Relaxed structures: Pmmn CuTe(001) on F-43m BeSe(110)

9 cells of CuTe(001) on 6 of BeSe(110), with [3-10] along [001]; the film is strained by +2.0% and −3.5% in the plane and +0.8% along its normal. The learned potential PET-MAD placed the film on the substrate, for up to three pairs of terminations. DFT then relaxed up to 6 Å on each side of the interface, with the rest of the substrate held and the rest of the film rigid, and the same atoms of each slab alone.

The interface (60 Be, 36 Cu, 60 Se and 36 Te atoms), relaxed in r2SCAN+rVV10:
192
Lattice="0 10.311 0 -10.9365 -5.1555 0 0 0 44.8" pbc="T T F"
Se -10.934 -3.948 6.964
Se -10.934 1.208 6.964
Se -7.289 1.208 6.964
Se -3.643 1.208 6.964
Se -7.289 6.363 6.964
Se -3.643 6.363 6.964
Be -9.112 -2.946 7.512
Be -9.112 2.209 7.512
Be -5.466 2.209 7.512
Be -1.821 2.209 7.512
Be -5.466 7.365 7.512
Be -1.821 7.365 7.512
Be -10.934 -5.144 8.842
Be -10.934 0.011 8.842
Be -7.288 0.011 8.842
Be -3.643 0.011 8.842
Be -7.288 5.167 8.842
Be -3.643 5.167 8.842
Se -9.112 -1.284 8.904
Se -5.467 -1.284 8.904
Se -9.112 3.871 8.904
Se -5.467 3.871 8.904
Se -1.821 3.871 8.904
Se -1.821 9.027 8.904
Be -9.112 -2.582 10.733
Se -7.29 1.28 10.711
Se -3.645 1.28 10.711
Se 0.001 1.28 10.711
Be -9.112 2.573 10.733
Be -5.467 2.573 10.733
Be -1.821 2.573 10.733
Se -7.29 6.436 10.711
Se -3.645 6.436 10.711
Se 0.001 6.436 10.711
Be -5.467 7.729 10.733
Be -1.821 7.729 10.733
Se -9.114 -1.289 12.533
Se -5.468 -1.289 12.533
Be -7.291 0 12.533
Be -3.646 0 12.533
Be 0 0 12.533
Se -9.114 3.867 12.533
Se -5.468 3.867 12.533
Se -1.823 3.867 12.533
Be -7.291 5.155 12.533
Be -3.646 5.155 12.533
Be 0 5.155 12.533
Se -1.823 9.022 12.533
Be -9.114 -2.578 14.355
Be -5.468 -2.578 14.355
Se -7.291 1.289 14.355
Se -3.646 1.289 14.355
Se 0 1.289 14.355
Be -9.114 2.578 14.355
Be -5.468 2.578 14.355
Be -1.823 2.578 14.355
Se -7.291 6.444 14.355
Se -3.646 6.444 14.355
Se 0 6.444 14.355
Be -1.823 7.733 14.355
Se -9.114 -1.289 16.178
Se -5.468 -1.289 16.178
Be -7.291 0 16.178
Be -3.646 0 16.178
Be 0 0 16.178
Se -9.114 3.867 16.178
Se -5.468 3.867 16.178
Se -1.823 3.867 16.178
Be -7.291 5.155 16.178
Be -3.646 5.155 16.178
Be 0 5.155 16.178
Se -1.823 9.022 16.178
Be -9.114 -2.578 18.001
Be -5.468 -2.578 18.001
Se -7.291 1.289 18.001
Se -3.646 1.289 18.001
Se 0 1.289 18.001
Be -9.114 2.578 18.001
Be -5.468 2.578 18.001
Be -1.823 2.578 18.001
Se -7.291 6.444 18.001
Se -3.646 6.444 18.001
Se 0 6.444 18.001
Be -1.823 7.733 18.001
Se -9.116 -1.298 19.829
Se -5.468 -1.298 19.828
Be -7.291 -0.008 19.804
Be -3.645 -0.006 19.805
Se -9.112 3.858 19.821
Se -5.469 3.858 19.822
Se -1.826 3.856 19.823
Be -0.002 5.149 19.803
Be -10.934 5.154 19.806
Be -7.291 5.155 19.805
Be -3.647 5.153 19.804
Se -1.82 9.015 19.826
Se -7.288 1.283 21.637
Se -3.646 1.286 21.639
Se 0 1.299 21.64
Se 0.001 6.45 21.631
Se -7.294 6.465 21.636
Se -3.644 6.463 21.632
Be -9.119 -2.559 21.707
Be -5.467 -2.561 21.703
Be -9.108 2.576 21.676
Be -5.469 2.578 21.682
Be -1.83 2.583 21.687
Be -1.816 7.746 21.694
Be -10.928 4.808 23.041
Be -7.293 4.815 23.026
Be -3.651 4.826 23.035
Be -7.291 -0.34 23.073
Be -3.64 -0.349 23.06
Be -0.009 4.822 23.052
Se -9.103 3.778 23.537
Se -5.47 3.801 23.53
Se -1.838 3.797 23.547
Se -9.126 -1.351 23.584
Se -5.465 -1.368 23.588
Se -1.808 8.945 23.571
Te -2.088 1.09 27.05
Te -10.596 1.667 27.037
Te -8.149 -2.936 27.059
Te -6.964 -0.059 27.062
Te -5.748 2.796 27.084
Te -0.849 3.94 27.091
Te -9.392 4.531 27.105
Te -4.51 5.657 27.05
Te -3.322 8.533 27.066
Cu -9.977 -2.078 28.706
Cu -5.134 -0.9 28.691
Cu -0.276 0.231 28.715
Cu -8.774 0.803 28.687
Cu -3.91 1.935 28.695
Cu -7.563 3.672 28.719
Cu -2.695 4.798 28.692
Cu -6.338 6.498 28.69
Cu -1.483 7.683 28.675
Cu -7.559 -1.516 29.293
Cu -2.704 -0.346 29.287
Cu -6.343 1.391 29.301
Cu -1.481 2.502 29.301
Cu -10.004 3.064 29.306
Cu -5.127 4.218 29.302
Cu -0.257 5.404 29.283
Cu -8.764 5.975 29.309
Cu -3.91 7.102 29.279
Te -10.594 -3.501 30.937
Te -5.727 -2.355 30.915
Te -9.377 -0.631 30.919
Te -4.527 0.509 30.926
Te -8.174 2.228 30.932
Te -3.297 3.374 30.926
Te -6.943 5.094 30.936
Te -2.089 6.238 30.91
Te -0.889 9.105 30.926
Te -8.166 -2.924 34.178
Te -6.951 -0.06 34.178
Te -2.09 1.086 34.178
Te -10.596 1.659 34.178
Te -5.736 2.804 34.178
Te -0.875 3.95 34.178
Te -9.381 4.523 34.178
Te -4.52 5.669 34.178
Te -3.305 8.533 34.178
Cu -9.978 -2.053 35.806
Cu -5.118 -0.907 35.806
Cu -0.257 0.238 35.806
Cu -8.763 0.811 35.806
Cu -3.902 1.957 35.806
Cu -7.548 3.675 35.806
Cu -2.687 4.821 35.806
Cu -6.333 6.54 35.806
Cu -1.472 7.685 35.806
Cu -7.553 -1.486 36.404
Cu -2.692 -0.341 36.404
Cu -6.338 1.378 36.404
Cu -1.477 2.524 36.404
Cu -9.983 3.096 36.404
Cu -5.122 4.242 36.404
Cu -0.262 5.388 36.404
Cu -8.768 5.961 36.404
Cu -3.907 7.106 36.404
Te -10.6 -3.499 38.04
Te -5.739 -2.353 38.04
Te -9.385 -0.635 38.04
Te -4.524 0.511 38.04
Te -8.17 2.23 38.04
Te -3.309 3.375 38.04
Te -6.955 5.094 38.04
Te -2.094 6.239 38.04
Te -0.879 9.104 38.04

The strained slab of Pmmn CuTe(001) alone (36 Cu and 36 Te atoms), relaxed in r2SCAN+rVV10:
72
Lattice="0 10.311 0 -10.9365 -5.1555 0 0 0 24" pbc="T T F"
Te -8.164 -2.923 6.543
Te -6.947 -0.061 6.548
Te -2.086 1.086 6.547
Te -10.592 1.658 6.544
Te -5.733 2.805 6.546
Te -0.875 3.951 6.546
Te -9.378 4.522 6.549
Te -4.518 5.67 6.545
Te -3.304 8.532 6.545
Cu -9.986 -2.053 8.175
Cu -5.124 -0.912 8.178
Cu -0.264 0.223 8.178
Cu -8.771 0.789 8.177
Cu -3.912 1.938 8.176
Cu -7.553 3.675 8.178
Cu -2.691 4.825 8.177
Cu -6.341 6.522 8.175
Cu -1.481 7.673 8.175
Cu -7.558 -1.505 8.772
Cu -2.695 -0.347 8.774
Cu -6.34 1.38 8.772
Cu -1.48 2.521 8.77
Cu -9.988 3.079 8.772
Cu -5.122 4.239 8.772
Cu -0.262 5.389 8.777
Cu -8.769 5.966 8.773
Cu -3.91 7.108 8.773
Te -10.595 -3.496 10.394
Te -5.732 -2.35 10.396
Te -9.377 -0.634 10.398
Te -4.519 0.512 10.397
Te -8.163 2.23 10.394
Te -3.302 3.379 10.393
Te -6.949 5.096 10.397
Te -2.088 6.243 10.398
Te -0.871 9.105 10.396
Te -8.167 -2.93 13.538
Te -6.952 -0.066 13.538
Te -2.091 1.079 13.538
Te -10.598 1.652 13.538
Te -5.737 2.798 13.538
Te -0.876 3.944 13.538
Te -9.383 4.516 13.538
Te -4.522 5.662 13.538
Te -3.307 8.526 13.538
Cu -9.98 -2.059 15.166
Cu -5.119 -0.914 15.166
Cu -0.258 0.232 15.166
Cu -8.765 0.805 15.166
Cu -3.904 1.95 15.166
Cu -7.549 3.669 15.166
Cu -2.689 4.815 15.166
Cu -6.334 6.533 15.166
Cu -1.474 7.679 15.166
Cu -7.554 -1.493 15.764
Cu -2.693 -0.347 15.764
Cu -6.339 1.371 15.764
Cu -1.478 2.517 15.764
Cu -9.985 3.09 15.764
Cu -5.124 4.236 15.764
Cu -0.263 5.381 15.764
Cu -8.769 5.954 15.764
Cu -3.909 7.1 15.764
Te -10.601 -3.505 17.4
Te -5.741 -2.36 17.4
Te -9.386 -0.641 17.4
Te -4.526 0.505 17.4
Te -8.171 2.223 17.4
Te -3.311 3.369 17.4
Te -6.956 5.087 17.4
Te -2.095 6.233 17.4
Te -0.88 9.097 17.4
